Relaxed surfaces of Fe2Ni3Pt3 (Im-3m)

Miller indices refer to the conventional cell with roughly a = 7.4 Å. A slab's termination, or an adsorbate's site, needn't be the most stable one. Unless it was free, the lattice is the bulk crystal's, which may come from another functional.

A (111) slab (20 Fe, 30 Ni and 30 Pt atoms, net moment 103.6 μB), relaxed in r2SCAN:
80
Lattice="10.5388 0 0 5.2694 9.1269 0 0 0 22.938" pbc="T T F"
Pt 10.539 4.461 7.131
Pt 9.133 6.896 7.131
Pt 11.945 6.896 7.131
Fe 0 0 7.211
Fe 5.269 0.01 7.234
Pt 3.901 2.252 7.194
Pt 6.638 2.252 7.194
Ni 9.255 2.26 7.24
Ni 11.823 2.26 7.24
Fe 2.644 4.558 7.234
Pt 5.269 4.623 7.194
Fe 7.895 4.558 7.234
Ni 6.585 6.885 7.24
Ni 14.493 6.885 7.24
Ni 7.869 9.109 7.24
Ni 13.209 9.109 7.24
Fe 5.269 3.042 9.239
Pt 1.386 0.8 9.288
Ni 3.954 0.772 9.316
Ni 6.585 0.772 9.316
Pt 9.153 0.8 9.288
Ni 2.645 3.038 9.316
Ni 7.893 3.038 9.316
Fe 10.539 3.046 9.273
Ni 3.961 5.317 9.316
Ni 6.578 5.317 9.316
Pt 5.269 7.527 9.288
Fe 7.908 7.604 9.273
Fe 13.17 7.604 9.273
Pt 9.154 5.285 9.401
Pt 11.924 5.285 9.401
Pt 10.539 7.684 9.401
Pt 5.269 1.443 11.401
Pt 3.885 3.842 11.401
Pt 6.654 3.842 11.401
Fe 2.635 1.521 11.469
Fe 7.904 1.521 11.469
Pt 10.539 1.599 11.537
Ni 9.212 3.787 11.469
Ni 11.865 3.787 11.469
Fe 5.269 6.085 11.469
Ni 7.885 6.085 11.469
Fe 10.539 6.085 11.469
Ni 13.192 6.085 11.469
Pt 6.654 8.327 11.537
Pt 14.424 8.327 11.537
Ni 9.212 8.382 11.469
Ni 11.865 8.382 11.469
Pt 10.539 4.485 13.537
Pt 9.154 6.884 13.537
Pt 11.924 6.884 13.537
Ni 2.624 0.004 13.622
Ni 7.915 0.004 13.622
Ni 1.315 2.271 13.622
Ni 9.223 2.271 13.622
Ni 3.961 6.852 13.622
Ni 6.578 6.852 13.622
Fe 0 0 13.699
Pt 3.884 2.242 13.65
Pt 6.655 2.242 13.65
Pt 5.269 4.642 13.65
Fe 7.908 4.565 13.665
Fe 13.17 4.565 13.665
Fe 10.539 9.123 13.665
Pt 1.369 0.79 15.744
Ni 3.986 0.782 15.698
Ni 6.553 0.782 15.698
Pt 9.17 0.79 15.744
Fe 5.269 3.042 15.727
Fe 10.539 3.032 15.704
Ni 2.67 3.061 15.698
Ni 7.869 3.061 15.698
Ni 3.954 5.284 15.698
Ni 6.585 5.284 15.698
Pt 5.269 7.547 15.744
Fe 7.895 7.611 15.704
Fe 13.182 7.611 15.704
Pt 9.133 5.273 15.807
Pt 11.945 5.273 15.807
Pt 10.539 7.708 15.807

A (110) slab (8 Fe, 12 Ni and 12 Pt atoms, net moment 41.4 μB), relaxed in r2SCAN with the first 16 atoms held:
32
Lattice="6.4537 0 0 -2.1512 6.0846 0 0 0 23.4415" pbc="T T F"
Ni 5.378 0.761 9.745
Pt 3.283 2.242 9.675
Pt 1.019 3.843 9.675
Ni -1.076 5.324 9.745
Fe 3.227 0 11.062
Pt 1.019 1.441 11.062
Fe -1.076 3.042 11.062
Pt 3.283 4.643 11.062
Ni 5.378 0.761 12.379
Pt 3.283 2.242 12.449
Pt 1.019 3.843 12.449
Ni -1.076 5.324 12.379
Ni 3.227 0 13.697
Fe 1.076 1.521 13.697
Ni -1.076 3.042 13.697
Fe 3.227 4.563 13.697
Pt 5.347 0.783 7.234
Ni 3.214 2.291 7.238
Ni 1.088 3.794 7.238
Pt -1.044 5.302 7.234
Fe 1.093 1.546 8.283
Fe 3.209 4.539 8.283
Ni 3.227 0 8.456
Ni -1.076 3.042 8.456
Pt 5.344 0.784 15.05
Ni 3.259 2.259 14.999
Ni 1.043 3.826 14.999
Pt -1.042 5.3 15.05
Fe 3.227 0 16.127
Fe -1.076 3.042 16.127
Pt 1.169 1.654 16.235
Pt 3.133 4.431 16.235

A (211) slab (16 Fe, 24 Ni and 24 Pt atoms, net moment 82.5 μB), relaxed in r2SCAN with the first 24 atoms held:
64
Lattice="6.4537 0 0 0 10.5388 0 0 0 25.6286" pbc="T T F"
Ni 3.227 3.952 10.913
Ni 3.227 6.587 10.913
Pt 3.17 1.387 10.953
Pt 3.17 9.152 10.953
Pt 5.322 5.269 11.594
Fe 5.378 2.635 11.673
Fe 5.378 7.904 11.673
Pt 5.435 0 11.753
Ni 1.076 1.317 12.434
Pt 1.132 3.883 12.394
Pt 1.132 6.656 12.394
Ni 1.076 9.221 12.434
Fe 3.227 0 13.195
Ni 3.227 2.635 13.195
Fe 3.227 5.269 13.195
Ni 3.227 7.904 13.195
Ni 5.378 1.317 13.955
Pt 5.322 3.883 13.995
Pt 5.322 6.656 13.995
Ni 5.378 9.221 13.955
Pt 1.019 0 14.636
Fe 1.076 2.635 14.716
Fe 1.076 7.904 14.716
Pt 1.132 5.269 14.796
Fe 5.491 0 7.26
Ni 5.498 2.635 7.293
Ni 5.498 7.904 7.293
Fe 5.426 5.269 7.357
Pt 1.095 3.902 7.932
Pt 1.095 6.636 7.932
Ni 1.083 1.281 7.99
Ni 1.083 9.258 7.99
Pt 3.194 0 8.46
Fe 3.291 2.646 8.489
Fe 3.291 7.893 8.489
Pt 3.297 5.269 8.63
Pt 5.411 1.386 9.39
Ni 5.379 3.956 9.41
Ni 5.379 6.583 9.41
Pt 5.411 9.152 9.39
Fe 1.086 5.269 10.128
Fe 1.088 0 10.15
Ni 1.081 2.632 10.182
Ni 1.081 7.907 10.182
Pt 3.272 1.382 15.404
Ni 3.215 3.949 15.448
Ni 3.215 6.59 15.448
Pt 3.272 9.157 15.404
Fe 5.378 0 16.244
Ni 5.407 2.61 16.19
Ni 5.407 7.929 16.19
Fe 5.367 5.269 16.258
Ni 1.097 3.954 16.954
Ni 1.097 6.585 16.954
Pt 1.045 1.419 17.089
Pt 1.045 9.12 17.089
Fe 3.246 2.653 17.679
Pt 3.172 5.269 17.684
Fe 3.246 7.886 17.679
Pt 3.249 0 17.81
Ni 5.286 1.343 18.269
Ni 5.286 9.196 18.269
Pt 5.375 3.876 18.367
Pt 5.375 6.662 18.367

A (100) slab (12 Fe, 18 Ni and 18 Pt atoms, net moment 62.2 μB), relaxed in r2SCAN with the first 16 atoms held:
48
Lattice="7.4521 0 0 0 7.4521 0 0 0 23.633" pbc="T T F"
Ni 1.863 0 10.836
Ni 5.589 0 10.836
Pt 3.726 1.765 10.836
Ni 0 1.863 10.836
Pt 1.765 3.726 10.836
Pt 5.687 3.726 10.836
Ni 0 5.589 10.836
Pt 3.726 5.687 10.836
Pt 0 0 12.601
Ni 3.726 0 12.699
Fe 1.863 1.863 12.699
Fe 5.589 1.863 12.699
Ni 0 3.726 12.699
Fe 1.863 5.589 12.699
Fe 5.589 5.589 12.699
Pt 3.726 3.726 12.797
Pt 1.98 0 7.145
Pt 5.472 0 7.145
Pt 0 1.98 7.145
Pt 0 5.472 7.145
Ni 3.726 1.842 7.282
Ni 1.842 3.726 7.282
Ni 5.611 3.726 7.282
Ni 3.726 5.611 7.282
Fe 1.858 1.858 8.907
Fe 5.594 1.858 8.907
Pt 3.726 3.726 8.893
Fe 1.858 5.594 8.907
Fe 5.594 5.594 8.907
Pt 0 0 9.045
Ni 3.726 0 8.999
Ni 0 3.726 8.999
Pt 1.947 0 14.571
Pt 5.505 0 14.571
Pt 0 1.947 14.571
Ni 3.726 1.867 14.564
Ni 1.867 3.726 14.564
Ni 5.585 3.726 14.564
Pt 0 5.505 14.571
Ni 3.726 5.585 14.564
Ni 3.726 0 16.293
Ni 0 3.726 16.293
Pt 3.726 3.726 16.332
Fe 1.918 1.918 16.396
Fe 5.534 1.918 16.396
Fe 1.918 5.534 16.396
Fe 5.534 5.534 16.396
Pt 0 0 16.517
